Relaxed structures: Fm-3m SrO(100) on Fm-3m PrN(100)

1 cell of SrO(100) on 1 of PrN(100), with [01-1] along [011]; the film is strained by +1.0% and +1.0% in the plane and −0.3% along its normal. The learned potential PET-MAD placed the film on the substrate, for up to three pairs of terminations. DFT then relaxed up to 6 Å on each side of the interface, with the rest of the substrate held and the rest of the film rigid, and the same atoms of each slab alone.

The interface (9 N, 7 O, 9 Pr and 7 Sr atoms), relaxed in r2SCAN+rVV10:
32
Lattice="3.6786 0 0 0 3.6786 0 0 0 51.84" pbc="T T F"
Pr 0.002 0.002 6.522
N 1.835 1.831 6.631
N 3.676 0.002 8.997
Pr 1.841 1.839 9.088
Pr 0 0 11.72
N 1.839 1.839 11.72
N 0 0 14.322
Pr 1.839 1.839 14.322
Pr 0 0 16.923
N 1.839 1.839 16.923
N 0 0 19.524
Pr 1.839 1.839 19.524
Pr 0 0 22.125
N 1.839 1.839 22.125
Pr 1.84 1.839 24.734
N 3.678 3.678 24.753
N 1.839 1.841 27.28
Pr 0 3.677 27.318
Sr 1.839 1.838 29.935
O 0 3.678 29.908
O 1.839 1.838 32.5
Sr 0 3.677 32.491
Sr 1.839 1.838 35.047
O 0 3.678 35.047
O 1.839 1.838 37.614
Sr 0 3.678 37.614
Sr 1.839 1.838 40.18
O 0 3.678 40.18
Sr 0.001 0.001 42.748
O 1.837 1.839 42.749
O 3.677 3.672 45.216
Sr 1.838 1.838 45.281

The strained slab of Fm-3m SrO(100) alone (7 O and 7 Sr atoms), relaxed in r2SCAN+rVV10:
14
Lattice="3.6786 0 0 0 3.6786 0 0 0 28.8" pbc="T T F"
Sr 1.839 1.837 6.745
O 3.678 3.674 6.801
O 1.839 1.837 9.251
Sr 3.678 3.676 9.276
Sr 1.839 1.837 11.834
O 0 3.676 11.834
O 1.839 1.837 14.4
Sr 0 3.676 14.4
Sr 1.839 1.837 16.967
O 0 3.676 16.967
Sr 0.001 0 19.535
O 1.837 1.838 19.535
O 3.677 3.671 22.003
Sr 1.839 1.837 22.068
